Relaxed crystal structures

Bi2SeS2 (Pnma), relaxed in r2SCAN+rVV10:
{"group": "Pnma", "cell": {"a": 11.738, "b": 4.029, "c": 11.258}, "sites": [["Bi", "4c", 0.5151, 0.25, 0.1794], ["Bi", "4c", 0.6538, 0.75, 0.4666], ["Se", "4c", 0.6277, 0.75, 0.0557], ["S", "4c", 0.7072, 0.25, 0.311], ["S", "4c", 0.451, 0.75, 0.3724]]}

Bi4Sb2S9 (P21/m), relaxed in r2SCAN+rVV10:
{"group": "P2_1/m", "cell": {"a": 17.098, "b": 3.948, "c": 11.136, "beta": 93.76}, "sites": [["Bi", "2e", 0.0116, 0.25, 0.6714], ["Bi", "2e", 0.1055, 0.75, 0.9777], ["Bi", "2e", 0.3391, 0.25, 0.8719], ["Bi", "2e", 0.3298, 0.75, 0.2042], ["Sb", "2e", 0.4309, 0.75, 0.5852], ["Sb", "2e", 0.23, 0.25, 0.4773], ["S", "2e", 0.0834, 0.75, 0.5633], ["S", "2e", 0.1432, 0.25, 0.821], ["S", "2e", 0.9667, 0.75, 0.8675], ["S", "2e", 0.4169, 0.75, 0.9797], ["S", "2e", 0.4715, 0.25, 0.7296], ["S", "2e", 0.2975, 0.75, 0.6476], ["S", "2e", 0.253, 0.25, 0.0823], ["S", "2e", 0.1953, 0.75, 0.3226], ["S", "2e", 0.3639, 0.25, 0.4036]]}

Bi4Te3S3 (R3m), relaxed in r2SCAN+rVV10:
{"group": "R3m", "cell": {"a": 4.197, "c": 59.633}, "sites": [["Bi", "3a", 0, 0, 0], ["Bi", "3a", 0, 0, 0.1013], ["Bi", "3a", 0, 0, 0.4937], ["Bi", "3a", 0, 0, 0.6072], ["Te", "3a", 0, 0, 0.1907], ["Te", "3a", 0, 0, 0.4046], ["Te", "3a", 0, 0, 0.9103], ["S", "3a", 0, 0, 0.3038], ["S", "3a", 0, 0, 0.689], ["S", "3a", 0, 0, 0.7979]]}
